Relaxed structures from a DFT study of a single Ir adatom at an A step (with a square microfacet), with Co in every second site of its edge, of Ir(111)

They can include metastable forms and reference structures, such as a clean host or a free molecule. Learned potentials proposed many of the starting structures, and made any amorphous part.

A clean slab (Co2Ir78), relaxed in r2SCAN+rVV10 with the first 40 atoms held:
80
Lattice="10.8442 0 0 0 11.1779 0 0 0 24.3" pbc="T T F"
Ir 0 1.315 2
Ir 2.711 1.315 2
Ir 5.422 1.315 2
Ir 8.133 1.315 2
Ir 1.356 10.192 2.465
Ir 4.067 10.192 2.465
Ir 6.778 10.192 2.465
Ir 9.489 10.192 2.465
Ir 0 7.89 2.93
Ir 2.711 7.89 2.93
Ir 5.422 7.89 2.93
Ir 8.133 7.89 2.93
Ir 1.356 5.589 3.395
Ir 4.067 5.589 3.395
Ir 6.778 5.589 3.395
Ir 9.489 5.589 3.395
Ir 0 3.288 3.86
Ir 2.711 3.288 3.86
Ir 5.422 3.288 3.86
Ir 8.133 3.288 3.86
Ir 1.356 0.986 4.325
Ir 4.067 0.986 4.325
Ir 6.778 0.986 4.325
Ir 9.489 0.986 4.325
Ir 0 9.863 4.79
Ir 2.711 9.863 4.79
Ir 5.422 9.863 4.79
Ir 8.133 9.863 4.79
Ir 1.356 7.562 5.255
Ir 4.067 7.562 5.255
Ir 6.778 7.562 5.255
Ir 9.489 7.562 5.255
Ir 0 5.26 5.719
Ir 2.711 5.26 5.719
Ir 5.422 5.26 5.719
Ir 8.133 5.26 5.719
Ir 1.356 2.959 6.184
Ir 4.067 2.959 6.184
Ir 6.778 2.959 6.184
Ir 9.489 2.959 6.184
Ir 0 0.668 6.64
Ir 2.711 0.668 6.64
Ir 5.423 0.668 6.64
Ir 8.133 0.668 6.64
Ir 4.067 9.549 7.073
Ir 9.489 9.549 7.073
Ir 1.356 9.552 7.069
Ir 6.778 9.552 7.069
Ir 2.713 7.263 7.555
Ir 5.42 7.263 7.555
Ir 8.135 7.263 7.555
Ir 10.842 7.263 7.555
Ir 1.356 4.954 7.984
Ir 4.067 4.956 7.996
Ir 6.778 4.954 7.984
Ir 9.489 4.956 7.996
Ir 0 2.618 8.473
Ir 2.711 2.618 8.473
Ir 5.423 2.618 8.473
Ir 8.133 2.618 8.473
Ir 1.356 0.32 9.038
Ir 4.067 0.326 8.992
Ir 6.778 0.32 9.038
Ir 9.489 0.326 8.991
Ir 0.006 9.228 9.359
Ir 2.705 9.228 9.359
Ir 5.428 9.228 9.359
Ir 8.127 9.228 9.359
Ir 1.356 6.921 9.823
Ir 4.067 6.905 9.835
Ir 6.778 6.921 9.823
Ir 9.489 6.905 9.835
Ir 0.008 4.643 10.271
Ir 2.704 4.643 10.271
Ir 5.43 4.643 10.271
Ir 8.126 4.643 10.271
Co 4.067 2.477 10.62
Co 9.489 2.477 10.62
Ir 1.356 2.422 10.67
Ir 6.778 2.422 10.67

A clean slab (Co2Ir78), relaxed in PBEsol with the first 40 atoms held:
80
Lattice="10.834 0 0 0 11.1674 0 0 0 24.2772" pbc="T T F"
Ir 0 1.314 1.998
Ir 2.709 1.314 1.998
Ir 5.417 1.314 1.998
Ir 8.126 1.314 1.998
Ir 1.355 10.182 2.463
Ir 4.063 10.182 2.463
Ir 6.771 10.182 2.463
Ir 9.48 10.182 2.463
Ir 0 7.883 2.927
Ir 2.709 7.883 2.927
Ir 5.417 7.883 2.927
Ir 8.126 7.883 2.927
Ir 1.355 5.584 3.392
Ir 4.063 5.584 3.392
Ir 6.771 5.584 3.392
Ir 9.48 5.584 3.392
Ir 0 3.284 3.856
Ir 2.709 3.284 3.856
Ir 5.417 3.284 3.856
Ir 8.126 3.284 3.856
Ir 1.355 0.985 4.321
Ir 4.063 0.985 4.321
Ir 6.771 0.985 4.321
Ir 9.48 0.985 4.321
Ir 0 9.854 4.785
Ir 2.709 9.854 4.785
Ir 5.417 9.854 4.785
Ir 8.126 9.854 4.785
Ir 1.355 7.554 5.25
Ir 4.063 7.554 5.25
Ir 6.771 7.554 5.25
Ir 9.48 7.554 5.25
Ir 0 5.255 5.714
Ir 2.709 5.255 5.714
Ir 5.417 5.255 5.714
Ir 8.126 5.255 5.714
Ir 1.355 2.956 6.179
Ir 4.063 2.956 6.179
Ir 6.771 2.956 6.179
Ir 9.48 2.956 6.179
Ir 0.001 0.667 6.635
Ir 2.708 0.667 6.635
Ir 5.418 0.667 6.635
Ir 8.125 0.667 6.635
Ir 1.355 9.541 7.067
Ir 4.063 9.54 7.071
Ir 6.771 9.541 7.067
Ir 9.48 9.54 7.071
Ir -0.001 7.253 7.548
Ir 2.709 7.253 7.548
Ir 5.416 7.253 7.548
Ir 8.126 7.253 7.548
Ir 1.355 4.95 7.98
Ir 4.063 4.951 7.985
Ir 6.771 4.95 7.98
Ir 9.48 4.951 7.985
Ir 2.715 2.612 8.469
Ir 5.411 2.612 8.469
Ir 8.132 2.612 8.469
Ir 10.828 2.612 8.469
Ir 1.355 0.32 9.021
Ir 4.063 0.331 8.991
Ir 6.771 0.32 9.021
Ir 9.48 0.331 8.991
Ir 0.005 9.215 9.352
Ir 2.704 9.215 9.352
Ir 5.422 9.215 9.352
Ir 8.121 9.215 9.352
Ir 1.355 6.913 9.815
Ir 4.063 6.899 9.822
Ir 6.771 6.913 9.815
Ir 9.48 6.899 9.822
Ir 2.714 4.624 10.256
Ir 5.412 4.624 10.256
Ir 8.131 4.624 10.256
Ir 10.829 4.624 10.256
Co 4.063 2.477 10.579
Co 9.48 2.477 10.579
Ir 1.355 2.436 10.652
Ir 6.771 2.436 10.652

A clean slab (Co2Ir78), relaxed in RPBE with the first 40 atoms held:
80
Lattice="10.9924 0 0 0 11.3307 0 0 0 24.6322" pbc="T T F"
Ir 0 1.333 2.027
Ir 2.748 1.333 2.027
Ir 5.497 1.333 2.027
Ir 8.245 1.333 2.027
Ir 1.374 10.331 2.499
Ir 4.122 10.331 2.499
Ir 6.87 10.331 2.499
Ir 9.619 10.331 2.499
Ir 0 7.998 2.97
Ir 2.748 7.998 2.97
Ir 5.497 7.998 2.97
Ir 8.245 7.998 2.97
Ir 1.374 5.665 3.441
Ir 4.122 5.665 3.441
Ir 6.87 5.665 3.441
Ir 9.619 5.665 3.441
Ir 0 3.333 3.913
Ir 2.748 3.333 3.913
Ir 5.497 3.333 3.913
Ir 8.245 3.333 3.913
Ir 1.374 1 4.384
Ir 4.122 1 4.384
Ir 6.87 1 4.384
Ir 9.619 1 4.384
Ir 0 9.998 4.855
Ir 2.748 9.998 4.855
Ir 5.497 9.998 4.855
Ir 8.245 9.998 4.855
Ir 1.374 7.665 5.326
Ir 4.122 7.665 5.326
Ir 6.87 7.665 5.326
Ir 9.619 7.665 5.326
Ir 0 5.332 5.798
Ir 2.748 5.332 5.798
Ir 5.497 5.332 5.798
Ir 8.245 5.332 5.798
Ir 1.374 2.999 6.269
Ir 4.122 2.999 6.269
Ir 6.87 2.999 6.269
Ir 9.619 2.999 6.269
Ir 0.001 0.678 6.727
Ir 2.748 0.678 6.727
Ir 5.497 0.678 6.727
Ir 8.244 0.678 6.727
Ir 1.374 9.683 7.163
Ir 4.122 9.681 7.168
Ir 6.87 9.683 7.163
Ir 9.619 9.681 7.168
Ir -0.001 7.361 7.655
Ir 2.749 7.361 7.655
Ir 5.495 7.361 7.655
Ir 8.246 7.361 7.655
Ir 1.374 5.022 8.091
Ir 4.122 5.023 8.099
Ir 6.87 5.022 8.091
Ir 9.619 5.023 8.099
Ir 2.752 2.648 8.592
Ir 5.492 2.648 8.592
Ir 8.249 2.648 8.592
Ir 10.989 2.648 8.592
Ir 4.122 0.33 9.115
Ir 9.619 0.33 9.115
Ir 1.374 0.323 9.156
Ir 6.87 0.323 9.156
Ir 0.006 9.352 9.484
Ir 2.742 9.352 9.484
Ir 5.503 9.352 9.484
Ir 8.239 9.352 9.484
Ir 1.374 7.018 9.955
Ir 4.122 6.999 9.964
Ir 6.87 7.018 9.955
Ir 9.619 6.999 9.964
Ir 2.75 4.702 10.405
Ir 5.495 4.702 10.405
Ir 8.246 4.702 10.405
Ir 10.991 4.702 10.405
Ir 1.374 2.475 10.813
Co 4.122 2.513 10.756
Ir 6.87 2.475 10.813
Co 9.619 2.513 10.756
